Relaxed structures: Zn0.375Cd0.625Se/MgS0.1875Se0.8125 on InP(001)

Each layer is strained to the substrate's lattice, and an alloy is one quasirandom cell.

A superlattice of the two layers (Cd15Mg24S5Se43Zn9), relaxed in r2SCAN:
96
Lattice="8.3226 0 0 0 8.3226 0 0 0 35.6327" pbc="T T T"
Zn 0.009 0.125 0.723
Cd 0.018 4.072 0.725
Cd 4.169 0.054 0.824
Cd 4.149 4.108 0.797
Se 1.946 0.144 2.248
Se 6.391 0.14 2.244
Se 2.062 4.046 2.389
Se 6.265 4.043 2.363
Cd 2.023 6.301 3.75
Cd 6.306 6.29 3.739
Zn 2.041 2.049 3.808
Zn 6.288 2.052 3.797
Se 4.167 1.962 5.107
Se 0 2.082 5.244
Se 4.167 6.351 5.264
Se 0 6.242 5.417
Zn 4.166 0.033 6.647
Zn 0.001 0.037 6.67
Zn 0.001 4.125 6.679
Cd 4.162 4.114 6.668
Se 2.086 0.017 8.002
Se 6.241 0.016 8.002
Se 1.963 4.162 8.14
Se 6.361 4.162 8.14
Cd 2.026 2.038 9.689
Cd 6.296 2.038 9.687
Cd 2.029 6.301 9.699
Cd 6.292 6.301 9.698
Se 4.162 2.083 11.206
Se 4.162 6.245 11.259
Se 8.32 1.957 11.368
Se 8.32 6.377 11.415
Cd 4.16 0.031 12.845
Cd 4.17 4.134 12.842
Cd 8.312 4.144 12.844
Zn 8.319 0.034 12.891
Se 1.982 0.099 14.347
Se 6.336 0.106 14.352
Se 2.083 4.058 14.442
Se 6.237 4.067 14.471
Zn 6.261 2.049 15.873
Zn 2.058 2.055 15.852
Cd 2.072 6.266 15.873
Cd 6.248 6.289 15.898
Se 4.15 2.032 17.218
Se 0.007 2.055 17.256
Se 0.009 6.256 17.496
Se 4.15 6.264 17.487
Mg 4.164 4.077 18.795
Mg 8.316 4.096 18.814
Mg 0.062 0.056 18.877
Mg 4.094 0.066 18.887
S 2.07 0.042 20.298
Se 6.247 0.044 20.292
Se 2.078 4.102 20.288
Se 6.241 4.104 20.31
Mg 2.076 6.293 21.642
Mg 6.243 6.248 21.723
Mg 2.017 2.014 21.772
Mg 6.304 2.058 21.853
S 0.025 2.05 23.227
Se 4.134 2.051 23.218
Se 0.025 6.26 23.181
Se 4.133 6.261 23.174
Mg 0.012 4.105 24.588
Mg 4.151 4.166 24.641
Mg 0.063 0.043 24.663
Mg 4.096 8.308 24.714
S 2.069 0.002 26.107
Se 6.251 0.001 26.101
Se 2.068 4.152 26.109
Se 6.255 4.151 26.1
Mg 2.086 2.016 27.53
Mg 2.078 6.3 27.515
Mg 6.235 2.07 27.602
Mg 6.239 6.244 27.588
Se 0.024 2.057 29.046
Se 0.023 6.258 29.032
Se 4.135 2.065 29.069
Se 4.134 6.252 29.058
Mg 0.017 4.165 30.491
Mg 4.143 4.159 30.551
Mg 0.063 8.311 30.551
Mg 4.095 8.32 30.584
Se 2.047 4.164 32.035
Se 6.273 4.162 32.002
S 2.062 8.316 31.984
Se 6.257 8.314 31.972
Mg 1.994 1.993 33.42
Mg 2.054 6.324 33.431
Mg 6.333 2.057 33.469
Mg 6.271 6.257 33.481
Se 4.151 2.071 34.774
S 0.016 1.968 34.886
Se 4.15 6.251 34.893
Se 0.016 6.365 34.997
